Relaxed structures: amorphous SiO2/HfO2 with an oxide layer of 75% Nb and 25% Sm

Each slab has the added oxide between SiO2 below and HfO2 above. Learned potentials melted, quenched and relaxed it. DFT then relaxed only its middle, for up to 12 steps.

A slab (Hf24Nb6O114Si24Sm2), relaxed in r2SCAN:
170
Lattice="10.5 0 0 0 10.5 0 0 0 30" pbc="T T F"
O 1.498 8.148 5.315
O 4.139 8.991 5.445
O 9.318 9.075 5.417
O 3.448 6.298 5.735
O 6.758 9.815 5.685
Si 2.994 7.885 5.918
Si 0.307 8.926 6.106
O 0.81 10.486 6.21
Si 8.231 9.89 6.343
Si 5.265 9.789 6.371
O 5.073 0.924 6.546
O 8.931 0.849 6.735
O 4.364 3.748 6.776
O 0.397 2.699 6.988
Si 3.603 5.219 6.996
Si 0.012 1.104 7.098
Si 4.455 2.186 7.383
O 2.082 4.79 7.427
O 2.825 8.132 7.526
O 10.45 8.149 7.525
O 2.952 1.601 7.581
O 5.263 8.869 7.749
O 8.076 9.159 7.776
Si 1.056 3.74 8.096
O 4.382 6.175 8.104
O 8.307 6.559 8.196
Si 4.171 7.804 8.384
Si 9.045 8.014 8.354
O 0.596 0.721 8.596
O 5.297 2.321 8.782
Si 2.056 1.378 8.914
O 6.665 4.502 8.897
O 10.365 4.466 8.903
O 1.785 2.933 9.311
Si 7.617 5.729 9.4
Si 6.223 3.131 9.781
O 4.399 8.06 9.935
O 2.845 0.612 10.049
O 9.28 8.195 9.951
O 7.265 1.981 10.202
O 6.885 7.108 10.261
Si 10.04 4.411 10.55
O 8.616 5.235 10.55
O 7.257 9.773 10.653
Si 8.002 8.373 10.899
O 4.768 5.797 11.027
Si 5.295 7.263 10.994
O 9.765 2.962 11.209
O 5.41 3.434 11.152
O 0.56 5.148 11.546
Si 3.252 0.286 11.583
O 4.795 0.817 11.736
Nb 6.677 0.805 11.712
O 3.127 9.199 11.709
O 2.958 4.283 12.028
Si 4.559 4.525 12.021
O 2.254 6.85 12.394
O 5.617 7.955 12.375
O 8.168 8.038 12.448
O 10.126 0.791 12.634
Si 9.391 2.233 12.624
Si 1.813 5.306 12.585
O 2.245 0.938 12.669
O 7.782 1.956 12.698
Si 2.454 8.36 12.937
O 1.023 9.128 13.189
O 6.8 10.121 13.229
Si 6.838 8.514 13.337
Si 0.946 0.236 13.406
O 5.143 4.799 13.452
O 9.755 3.068 13.948
O 1.56 5.008 14.161
O 3.432 8.467 14.161
O 6.837 7.94 14.794
O 0.894 0.586 14.974
O 6.97 3.634 15.014
O 3.616 3.043 15.2
Hf 5.112 4.44 15.448
Nb 8.715 3.765 15.452
Si 2.032 5.537 15.655
O 9.199 5.515 15.676
O 3.614 5.845 15.767
O 1.329 7.017 15.872
O 3.917 0.36 16.255
Sm 3.335 8.413 16.281
O 6.243 5.824 16.506
Nb 3.592 2.021 16.746
Nb 6.851 7.491 16.707
O 9.296 0.104 16.905
Nb 0.529 0.434 16.872
O 1.37 4.793 16.963
O 8.729 7.767 16.954
O 8.869 3.112 17.128
Hf 10.309 6.465 17.119
O 5.423 8.667 17.088
O 5.104 3.334 17.222
O 1.517 9.385 17.19
O 1.687 2.028 17.284
O 9.872 5.327 18.727
O 3.598 2.375 18.843
O 6.87 7.589 18.759
O 0.235 7.689 18.771
O 3.393 7.68 18.801
Sm 8.79 9.15 18.919
O 0.275 0.031 19.003
O 6.863 2.473 18.994
O 3.602 4.848 19.013
O 6.85 4.914 19.035
O 3.513 10.17 19.034
O 6.797 10.241 19.012
Hf 1.824 3.599 19.057
O 10.474 2.812 19.172
Hf 8.605 3.651 19.195
Hf 5.225 8.934 19.249
Nb 5.29 3.649 19.316
Hf 1.798 8.975 19.361
Hf 3.445 6.322 20.416
Hf 3.491 1.041 20.525
Hf 6.974 1.057 20.512
Hf 7.008 6.353 20.478
Hf 10.398 6.377 20.472
Hf 10.47 1.278 20.574
O 1.851 2.263 20.639
O 8.719 7.492 20.59
O 5.172 2.309 20.746
O 8.653 2.279 20.717
O 1.592 4.949 20.662
O 5.203 7.461 20.669
O 1.729 7.486 20.781
O 5.216 4.921 20.923
O 8.706 4.954 20.943
O 8.768 10.326 20.924
O 1.773 10.225 21
O 5.204 10.219 20.977
O 3.455 0.853 22.608
O 6.975 0.855 22.613
O 10.47 0.861 22.613
O 3.471 6.106 22.611
O 6.953 6.109 22.613
O 10.472 6.11 22.608
O 3.464 3.577 22.794
O 6.96 3.583 22.8
O 10.465 3.587 22.81
O 3.468 8.829 22.802
O 6.971 8.833 22.81
O 10.47 8.833 22.8
Hf 1.718 4.7 23.091
Hf 5.21 4.702 23.095
Hf 8.712 4.698 23.093
Hf 5.218 9.944 23.092
Hf 1.719 9.951 23.093
Hf 8.722 9.952 23.099
Hf 3.462 2.113 24.189
Hf 6.963 2.116 24.191
Hf 10.466 2.114 24.197
Hf 3.467 7.362 24.195
Hf 6.966 7.362 24.197
Hf 10.47 7.366 24.191
O 1.714 0.822 24.569
O 5.213 0.822 24.555
O 8.72 0.824 24.57
O 1.719 3.265 24.619
O 5.21 3.263 24.619
O 8.708 3.263 24.619
O 1.719 6.073 24.563
O 5.212 6.07 24.573
O 8.715 6.073 24.559
O 1.717 8.515 24.621
O 5.217 8.512 24.622
O 8.722 8.512 24.622

A slab (Hf24Nb6O114Si24Sm2), relaxed in r2SCAN:
170
Lattice="10.5 0 0 0 10.5 0 0 0 30" pbc="T T F"
O 9.98 6.447 5.423
O 8.835 9.25 5.444
O 1.002 4.284 5.769
O 8.344 1.584 5.851
Si 9.176 7.733 6.062
O 4.013 0.08 6.225
O 3.7 4.014 6.187
O 8.813 4.104 6.165
O 5.351 8.254 6.218
O 2.123 1.965 6.29
Si 10.143 5.045 6.264
O 7.734 7.048 6.254
Si 8.335 0.041 6.373
O 6.27 3.27 6.435
Si 2.203 3.553 6.595
O 1.362 9.98 6.649
Si 7.845 2.907 6.686
O 6.756 10.362 6.712
O 5.545 5.747 6.805
Si 5.262 9.753 6.841
Si 2.582 0.539 6.877
Si 6.294 7.138 6.935
Si 5.084 4.227 7.003
O 10.095 8.07 7.358
O 9.394 0.018 7.628
Si 0.196 9.522 7.714
O 10.331 5.324 7.866
O 1.98 3.914 8.183
O 7.871 2.614 8.301
O 4.989 9.603 8.428
O 2.798 0.661 8.477
O 6.611 7.559 8.482
O 4.756 4.007 8.573
Si 0.583 4.335 8.913
O 10.26 2.956 9.085
O 0.914 9.46 9.163
Si 5.685 8.507 9.373
Si 8.716 3.022 9.626
Si 2.694 0.519 10.075
Si 5.014 4.353 10.143
O 4.577 7.626 10.111
O 8.464 4.464 10.344
O 0.981 5.111 10.265
O 6.135 5.503 10.315
O 6.686 9.245 10.381
O 9.245 9.592 10.608
Si 0.36 9.897 10.643
O 1.168 0.835 10.665
O 3.797 1.468 10.715
O 8.453 1.841 10.713
O 3.048 9.558 10.685
O 3.585 4.765 10.767
O 5.63 3.117 11.029
O 8.151 7.11 11.052
Si 7.521 5.562 11.171
Si 7.989 8.706 11.178
Si 2.213 5.434 11.27
Si 3.562 8.149 11.252
O 2.413 7.039 11.396
Si 4.807 1.984 11.865
O 0.799 9.203 12.047
O 5.939 0.799 12.331
Nb 8.03 1.112 12.373
O 4.412 8.388 12.619
O 7.625 9.383 12.647
O 1.829 4.862 12.72
O 7.28 5.302 12.721
O 9.664 0.453 13.068
O 3.997 2.432 13.136
O 7.848 2.45 13.452
Hf 5.716 9.475 13.543
Si 0.197 9.745 13.458
O 9.872 4.423 13.768
Si 0.869 4.859 14.011
O 9.955 8.45 14.107
O 1.248 10.382 14.5
Sm 7.905 4.504 14.64
O 4.575 0.04 14.794
Sm 2.818 1.704 14.81
O 0.906 6.311 14.755
O 1.561 3.774 15.041
O 6.498 8.701 15.21
Si 0.008 7.509 15.323
O 6.61 2.962 15.763
O 9.154 7.028 16.158
O 0.711 1.72 16.284
O 3.944 2.995 16.31
O 0.914 8.45 16.273
O 4.071 8.093 16.396
O 9.223 10.092 16.427
Nb 4.599 9.692 16.574
Nb 0.539 10.334 16.587
O 2.882 0.224 16.839
Hf 7.809 8.646 16.784
Nb 0.989 3.671 16.932
O 9.859 4.527 17.018
Nb 5.521 3.354 17.123
O 6.298 5.19 17.151
O 2.091 5.068 17.354
O 6.511 10.221 17.353
O 6.78 7.581 18.238
O 1.524 2.529 18.508
O 7.031 2.533 18.494
Hf 9.708 6.235 18.466
O 9.066 8.229 18.494
O 0.83 10.269 18.49
O 4.438 4.597 18.647
O 4.47 1.965 18.702
O 4.388 9.946 18.717
O 1.003 7.295 18.778
Hf 2.65 0.673 18.927
Nb 5.978 5.949 18.935
O 4.284 7.052 18.899
Hf 6.076 0.73 19.084
Hf 2.517 5.947 19.151
O 8.066 5.264 19.267
O 0.421 4.93 19.463
Hf 7.733 3.426 20.21
Hf 0.605 8.745 20.206
Hf 0.944 3.26 20.317
Hf 4.352 3.345 20.304
Hf 4.334 8.513 20.305
Hf 7.978 8.457 20.273
O 2.517 9.698 20.329
O 6.323 9.73 20.342
O 2.681 4.472 20.537
O 6.015 4.581 20.485
O 9.552 2.542 20.565
O 9.453 9.776 20.572
O 2.655 1.899 20.697
O 9.614 7.147 20.711
O 6.132 7.197 20.715
O 6.14 2 20.78
O 2.689 7.228 20.803
O 0.864 3.131 22.387
O 4.362 3.13 22.391
O 7.867 3.134 22.393
O 0.868 8.38 22.4
O 4.378 8.384 22.398
O 7.873 8.385 22.403
O 0.869 0.607 22.582
O 4.369 0.608 22.588
O 7.869 0.611 22.594
O 0.869 5.86 22.586
O 4.369 5.86 22.585
O 7.868 5.861 22.593
Hf 2.618 1.725 22.872
Hf 6.118 1.726 22.879
Hf 9.62 1.726 22.875
Hf 2.619 6.976 22.88
Hf 6.12 6.977 22.885
Hf 9.62 6.979 22.886
Hf 0.866 4.389 23.97
Hf 4.365 4.39 23.972
Hf 7.867 4.391 23.977
Hf 0.871 9.644 23.978
Hf 4.37 9.642 23.98
Hf 7.87 9.643 23.984
O 2.615 3.1 24.341
O 6.116 3.1 24.346
O 9.617 3.102 24.344
O 2.622 8.351 24.349
O 2.617 0.293 24.403
O 6.117 0.293 24.408
O 9.624 0.294 24.405
O 2.617 5.54 24.401
O 6.114 5.54 24.408
O 9.619 5.541 24.405
O 6.12 8.353 24.354
O 9.62 8.352 24.357

A slab (Hf24Nb6O114Si24Sm2), relaxed in r2SCAN:
170
Lattice="10.5 0 0 0 10.5 0 0 0 30" pbc="T T F"
O 6.786 10.088 5.45
O 4.285 0.281 5.643
O 1.712 0.873 5.578
O 9.535 0.22 5.655
O 4.627 8.132 5.709
O 7.779 2.079 6.009
O 3.583 2.873 6.002
O 4.343 5.45 5.957
O 2.183 6.984 6.025
Si 5.308 9.598 6.061
Si 8.001 0.454 6.188
Si 3.167 1.306 6.211
O 9.868 6.897 6.334
Si 0.483 0.132 6.39
Si 3.774 6.914 6.421
O 8.024 4.979 6.601
O 0.832 9.074 6.663
Si 4.42 4.039 6.785
Si 0.841 7.464 6.813
Si 7.532 3.424 6.933
O 5.934 3.531 6.991
Si 8.569 6.41 7.224
O 7.524 7.674 7.466
O 5.565 9.463 7.658
O 7.997 10.326 7.717
O 0.487 0.898 7.837
O 3.092 1.121 7.816
O 3.866 6.94 8.065
Si 7.041 9.083 8.219
O 8.294 2.97 8.285
O 3.903 4.361 8.299
O 1.005 6.893 8.336
O 9.058 6.115 8.734
Si 1.804 0.98 8.781
Si 3.947 5.738 9.172
Si 10.31 6.844 9.428
O 1.914 9.986 9.468
O 10.156 8.419 9.835
O 7.064 8.907 9.77
O 1.727 2.086 9.925
Si 7.848 3.003 9.891
O 6.337 2.433 10.001
O 2.677 5.783 10.176
O 5.128 5.78 10.311
Si 0.792 9.407 10.476
O 7.894 4.487 10.565
O 0.171 5.885 10.655
O 8.747 1.963 10.771
O 0.09 0.223 11.048
O 3.988 2.739 10.954
Si 5.458 2.14 11.341
Si 2.443 2.531 11.303
Si 1.587 5.473 11.289
Si 7.46 8.594 11.284
O 8.133 7.122 11.355
O 5.26 0.533 11.524
O 1.546 3.874 11.643
Si 9.21 0.714 11.681
O 1.467 8.597 11.683
Si 7.928 5.55 11.816
O 8.292 9.887 11.81
Si 4.928 5.774 11.959
O 6.076 8.59 12.096
O 4.129 7.07 12.449
O 6.448 5.602 12.585
Si 5.238 9.862 12.638
O 2.293 1.668 12.665
O 6.128 2.763 12.658
O 4.244 4.588 12.815
O 1.662 6.123 12.754
O 8.973 5.107 12.899
Nb 2.552 7.947 13.081
O 3.713 9.555 13.087
O 9.535 1.251 13.191
Sm 0.166 4.079 13.675
O 6.046 10.316 13.963
Nb 5.556 4.01 14.234
Hf 2.801 1.632 14.584
O 1.881 8.112 14.72
O 4.741 2.347 14.9
Nb 9.547 0.668 15.044
O 2.035 3.34 15.059
O 9.575 9.391 15.105
O 7.167 3.868 15.195
O 1.147 0.699 15.434
O 0.411 5.436 15.435
O 9.923 2.767 15.45
O 4.74 5.051 15.53
Hf 5.844 0.698 15.611
O 7.823 1.219 15.636
O 3.76 0.241 15.807
Sm 0.207 7.576 16.309
Hf 8.285 3.145 16.719
Nb 1.019 4.096 16.708
O 3.822 7.628 16.853
O 5.757 9.769 16.967
Si 1.066 0.875 17.102
O 9.961 0.611 17.245
Nb 3.953 9.369 17.268
O 1.575 2.337 17.493
Hf 4.327 5.584 17.525
O 8.909 6.886 17.486
O 9.871 4.138 17.582
O 2.062 5.282 17.654
O 2.035 10.271 17.78
O 7.58 1.852 18.125
O 4.197 3.697 18.246
O 7.416 4.308 18.185
O 1.211 7.778 18.253
O 5.937 6.296 18.364
Nb 8.441 5.862 18.902
O 4.095 9.689 19.134
Hf 8.912 0.491 19.186
O 7.396 9.692 19.249
O 3.687 6.299 19.422
O 10.017 2.259 19.623
Hf 1.702 6.5 19.605
O 10.296 5.577 19.72
O 0.046 10.057 19.734
Hf 6.872 2.996 19.785
Hf 1.948 9.951 19.901
O 5.236 1.661 19.97
Hf 3.746 3.05 20.062
O 7.65 6.897 20.146
Hf 5.513 6.451 20.346
Hf 5.857 10.119 20.309
O 5.419 4.308 20.514
O 2.531 1.276 20.603
O 8.249 4.302 20.625
O 2.044 4.368 20.584
O 7.681 1.275 20.71
Hf 10.366 3.717 20.691
O 2.176 8.146 20.727
O 5.539 8.301 20.93
O 3.954 2.922 22.311
O 9.205 2.918 22.307
O 3.955 6.421 22.31
O 9.204 6.417 22.308
O 3.954 9.919 22.31
O 9.204 9.917 22.308
O 1.426 2.918 22.506
O 6.677 2.917 22.505
O 1.427 6.42 22.505
O 6.675 6.418 22.503
O 1.426 9.92 22.506
O 6.675 9.918 22.503
Hf 2.539 1.169 22.794
Hf 7.789 1.168 22.79
Hf 2.539 4.671 22.794
Hf 7.79 4.668 22.79
Hf 2.54 8.17 22.793
Hf 7.789 8.169 22.791
Hf 5.204 2.918 23.895
Hf 10.452 2.917 23.894
Hf 5.203 6.417 23.894
Hf 10.451 6.417 23.893
Hf 5.203 9.917 23.895
Hf 10.453 9.917 23.895
O 1.097 1.167 24.318
O 3.905 1.171 24.268
O 6.347 1.168 24.317
O 9.155 1.171 24.265
O 1.096 4.668 24.316
O 3.905 4.675 24.27
O 6.347 4.667 24.316
O 9.155 4.67 24.266
O 1.097 8.168 24.318
O 3.906 8.171 24.269
O 6.348 8.167 24.314
O 9.155 8.169 24.266

A slab (Hf24Nb6O114Si24Sm2), relaxed in r2SCAN:
170
Lattice="10.5 0 0 0 10.5 0 0 0 29" pbc="T T F"
O 10.209 9.089 5.077
O 5.078 9.391 5.142
O 7.659 10.104 5.067
O 9.969 1.146 5.165
O 5.818 1.536 5.182
O 4.571 6.675 5.258
O 2.568 8.235 5.277
O 1.618 2.688 5.428
Si 6.171 0 5.643
O 4.926 4.071 5.629
Si 9.177 10.267 5.598
O 2.42 5.132 5.669
Si 4.148 8.184 5.732
O 7.561 3.459 5.817
Si 1.2 8.951 5.791
O 1.77 10.483 5.803
Si 0.911 1.338 5.934
Si 6.017 2.934 6.021
Si 4.015 5.354 6.046
Si 1.333 4.062 6.262
O 10.188 4.301 6.269
Si 8.727 3.839 6.906
O 0.701 8.116 7.096
O 9.097 10.41 7.238
O 6.209 0.022 7.273
O 4.386 8.223 7.354
O 0.667 1.459 7.533
O 5.759 2.565 7.592
O 4.184 5.686 7.655
O 1.819 3.884 7.784
O 8.077 5.046 7.767
O 8.884 2.545 7.879
Si 9.695 1.157 8.123
Si 5.887 1.155 8.383
Si 4.749 7.035 8.415
O 6.361 6.863 8.625
Si 0.97 7.788 8.63
O 1.747 6.379 8.675
Si 6.989 5.331 8.965
Si 1.82 4.817 9.11
O 4.591 0.683 9.174
O 5.73 4.341 9.315
O 10.006 7.751 9.306
O 1.923 8.842 9.449
O 7.083 1.346 9.519
O 9.851 0.738 9.653
O 3.166 4.563 9.906
O 4.253 7.664 9.885
O 0.547 4.548 10.055
O 7.745 5.314 10.396
Si 4.574 4.072 10.499
Si 3.051 8.652 10.59
Si 4.486 0.897 10.784
Si 9.409 7.816 10.836
O 4.26 2.499 10.924
O 7.833 7.914 10.965
Si 7.183 1.502 11.146
O 3.552 10.115 11.131
Si 10.021 0.286 11.18
O 10.062 9.207 11.451
O 5.877 0.649 11.637
Si 0.165 5.021 11.575
O 10.141 6.563 11.59
O 7.124 3.035 11.656
O 5.004 5.021 11.689
Sm 5.946 6.983 11.714
O 8.523 0.788 11.845
O 0.841 0.922 11.843
Si 7.897 4.479 11.818
O 2.708 7.837 11.932
O 9.431 4.043 11.991
O 1.349 4.775 12.597
O 7.492 5.604 12.905
Si 1.286 0.826 13.459
O 7.816 8.74 13.703
O 2.19 10.017 13.819
O 2.057 2.189 13.866
Nb 2.218 7.949 13.86
O 5.654 6.914 14.027
Hf 8.454 0.128 14.131
O 10.29 0.739 14.107
O 0.551 7.83 14.197
Hf 1.867 4.097 14.393
O 2.74 6.116 14.408
Nb 7.443 7.106 14.505
O 7.144 1.473 14.716
O 8.898 6.002 15.177
O 0.147 3.952 15.297
O 3.679 8.351 15.331
O 5.44 3.862 15.546
O 4.716 0.968 15.835
Sm 4.395 5.984 15.985
O 8.797 9.991 15.956
Nb 6.14 2.335 16.142
O 2.824 4.192 16.251
O 6.983 7.5 16.256
O 7.887 3.541 16.417
Nb 9.289 4.672 16.382
Nb 3.964 9.851 16.399
O 2.428 9.954 17.368
Nb 9.055 0.302 17.578
O 7.436 1.361 17.556
O 10.205 1.793 17.632
O 5.18 9.244 17.668
O 0.237 4.978 17.845
O 8.475 5.793 17.916
O 3.029 6.242 17.996
O 5.354 2.478 18.125
Hf 2.167 4.427 18.094
O 5.605 6.107 18.105
Hf 7.218 7.305 18.29
O 10.464 9.551 18.31
O 7.857 9.275 18.555
O 2.2 2.49 18.818
Hf 1.946 9.508 19.291
Hf 7.257 2.314 19.399
Hf 0.15 2.263 19.565
O 8.882 3.584 19.551
Hf 9.678 5.429 19.607
Hf 4.319 6.298 19.579
O 3.584 0.359 19.698
O 8.916 0.876 19.7
Hf 4.141 2.448 19.712
O 3.567 4.407 19.701
O 3.501 8.223 19.705
Hf 5.121 9.555 19.686
O 8.665 7.221 19.907
Hf 9.414 9.071 19.934
O 6.012 7.687 20.105
O 6.141 0.767 20.211
O 6.119 3.749 20.221
O 0.794 4.218 20.181
O 0.763 7.973 20.158
O 0.95 0.513 20.253
O 4.842 2.385 21.822
O 10.091 2.383 21.818
O 4.845 5.884 21.821
O 10.097 5.886 21.82
O 4.845 9.387 21.822
O 10.094 9.388 21.821
O 2.12 2.385 22.02
O 7.371 2.384 22.017
O 2.124 5.883 22.018
O 7.373 5.885 22.015
O 2.123 9.385 22.018
O 7.372 9.385 22.025
Hf 1.009 0.634 22.303
Hf 6.26 0.634 22.307
Hf 1.01 4.135 22.305
Hf 6.259 4.134 22.304
Hf 1.011 7.634 22.304
Hf 6.261 7.634 22.306
Hf 3.595 2.384 23.409
Hf 8.846 2.383 23.405
Hf 3.597 5.883 23.408
Hf 8.846 5.883 23.406
Hf 3.597 9.385 23.407
Hf 8.849 9.383 23.409
O 2.451 0.635 23.831
O 4.893 0.636 23.78
O 7.703 0.636 23.833
O 10.145 0.635 23.778
O 2.45 4.135 23.833
O 4.892 4.133 23.778
O 7.701 4.135 23.828
O 10.142 4.134 23.775
O 2.453 7.635 23.83
O 4.894 7.633 23.779
O 7.702 7.632 23.832
O 10.144 7.636 23.777

A slab (Hf24Nb6O114Si24Sm2), relaxed in r2SCAN:
170
Lattice="10.5 0 0 0 10.5 0 0 0 30" pbc="T T F"
O 7.376 3.233 5.144
O 6.539 0.26 5.552
Si 7.037 1.801 5.929
O 9.09 5.178 6.045
O 6.461 5.6 6.098
Si 7.638 4.477 6.185
O 8.537 1.467 6.457
O 10.352 9.984 6.514
O 4.227 7.091 6.558
O 6.605 8.215 6.617
O 0.634 2.072 6.737
O 5.668 2.308 6.669
O 10.481 7.232 6.772
Si 6.073 9.755 6.769
Si 5.798 6.813 6.927
O 4.453 9.65 6.906
Si 9.944 0.983 7.044
O 2.06 8.692 7.039
O 3.15 3.108 7.134
O 0.946 4.693 7.146
Si 10.15 5.696 7.17
Si 0.469 8.68 7.29
Si 3.575 8.362 7.376
Si 1.544 3.213 7.475
O 7.687 3.846 7.683
Si 4.573 2.698 7.795
O 6.627 10.364 8.185
O 5.784 6.479 8.535
O 9.738 0.863 8.644
O 5.279 3.87 8.71
O 9.519 5.755 8.663
O 4.537 1.378 8.751
O 0.088 8.867 8.872
O 3.736 7.984 8.965
O 1.504 2.949 9.063
Si 6.876 3.673 9.068
Si 5.978 0.838 9.316
O 6.971 2.118 9.557
Si 4.598 6.777 9.69
Si 10.422 10.289 9.694
O 7.524 4.753 10.081
O 3.767 5.402 10.083
Si 8.87 5.685 10.13
O 1.276 0.57 10.239
Si 1.618 2.179 10.453
O 5.736 0.026 10.644
O 8.555 7.214 10.575
O 3.127 2.696 10.839
O 9.519 9.767 10.944
Si 3.849 4.138 11.134
O 9.937 5.047 11.14
O 5.029 7.339 11.174
O 0.56 2.699 11.534
Si 8.768 8.455 11.583
O 5.341 3.769 11.73
O 7.316 8.954 12.05
Si 6.237 10.129 12.104
Si 10.189 3.878 12.251
O 8.719 3.23 12.578
O 3.255 4.586 12.581
Si 4.609 7.886 12.665
O 6.928 0.918 12.801
O 4.923 9.492 12.796
O 9.513 7.955 12.918
O 3.078 7.676 13.118
O 0.419 4.468 13.524
Nb 4.891 3.672 13.645
Nb 7.958 2.065 13.881
O 5.586 7.245 13.858
O 3.961 2.05 13.977
Sm 2.124 5.621 14.218
O 9.868 1.721 14.274
O 6.646 3.374 14.294
Si 9.654 7.666 14.51
O 0.719 7.347 14.709
O 4.471 4.984 14.832
Sm 2.266 8.982 14.892
O 1.731 0.865 15.059
O 8.774 6.469 15.121
Si 3.4 1.252 15.31
O 9.306 9.027 15.356
O 7.54 1.034 15.466
Si 0.363 1.697 15.528
O 3.975 10.292 15.547
Nb 5.443 6.973 15.734
O 3.486 7.248 15.734
O 0.922 2.967 16.339
O 3.565 2.311 16.482
O 8.903 3.713 16.548
O 6.469 5.614 16.479
O 6.488 8.437 16.506
O 2.253 5.191 16.572
Hf 8.336 10.195 16.607
O 9.908 1.053 16.731
Hf 8.403 5.531 16.815
O 1.562 8.211 17.214
Nb 2.801 6.544 17.644
O 4.684 7.137 17.736
Hf 2.532 3.277 17.837
Hf 9.894 2.834 18.029
O 9.343 7.024 18.058
O 7.005 10.431 18.241
O 9.515 9.731 18.407
O 0.738 4.302 18.493
Hf 5.695 8.753 18.459
O 1.254 1.72 18.563
Nb 0.258 8.264 18.644
O 3.532 5 18.679
O 8.286 4.891 18.908
O 4.397 2.648 18.968
O 4.503 10.371 18.959
O 8.07 2.208 19.062
O 1.436 6.697 19.18
Hf 6.079 1.545 19.303
O 1.702 9.407 19.623
O 7.153 8.269 19.7
Hf 8.34 6.666 20.023
O 4.399 8.07 20.045
Hf 8.403 9.926 20.24
Nb 3.405 9.565 20.294
O 10.161 3.098 20.408
O 2.392 3.254 20.414
Hf 4.288 4.116 20.444
Hf 1.139 4.926 20.387
O 9.677 8.229 20.403
Hf 1.112 1.577 20.493
Hf 8.093 3.76 20.59
O 6.189 3.092 20.663
O 6.643 0.401 20.86
O 6.833 5.625 20.909
O 9.926 0.517 20.96
O 9.791 5.609 20.996
O 2.954 0.79 21.051
O 2.974 5.6 21.065
O 1.184 4.408 22.618
O 4.678 4.409 22.617
O 8.181 4.413 22.612
O 1.179 9.659 22.615
O 4.687 9.661 22.613
O 8.178 9.662 22.615
O 1.18 1.684 22.815
O 4.684 1.684 22.808
O 8.182 1.689 22.799
O 1.184 6.934 22.81
O 4.681 6.936 22.806
O 8.181 6.937 22.808
Hf 2.931 0.572 23.098
Hf 6.434 0.569 23.097
Hf 9.929 0.572 23.099
Hf 2.932 5.819 23.102
Hf 6.43 5.821 23.098
Hf 9.931 5.823 23.098
Hf 1.181 3.157 24.202
Hf 4.683 3.154 24.2
Hf 8.181 3.156 24.194
Hf 1.181 8.406 24.198
Hf 4.683 8.405 24.197
Hf 8.18 8.406 24.199
O 2.933 2.006 24.625
O 6.436 2.005 24.622
O 9.926 2.008 24.625
O 2.931 4.447 24.576
O 6.43 4.446 24.568
O 9.93 4.449 24.569
O 2.933 7.258 24.626
O 6.43 7.255 24.625
O 9.931 7.257 24.624
O 2.932 9.699 24.567
O 6.431 9.698 24.573
O 9.926 9.699 24.57
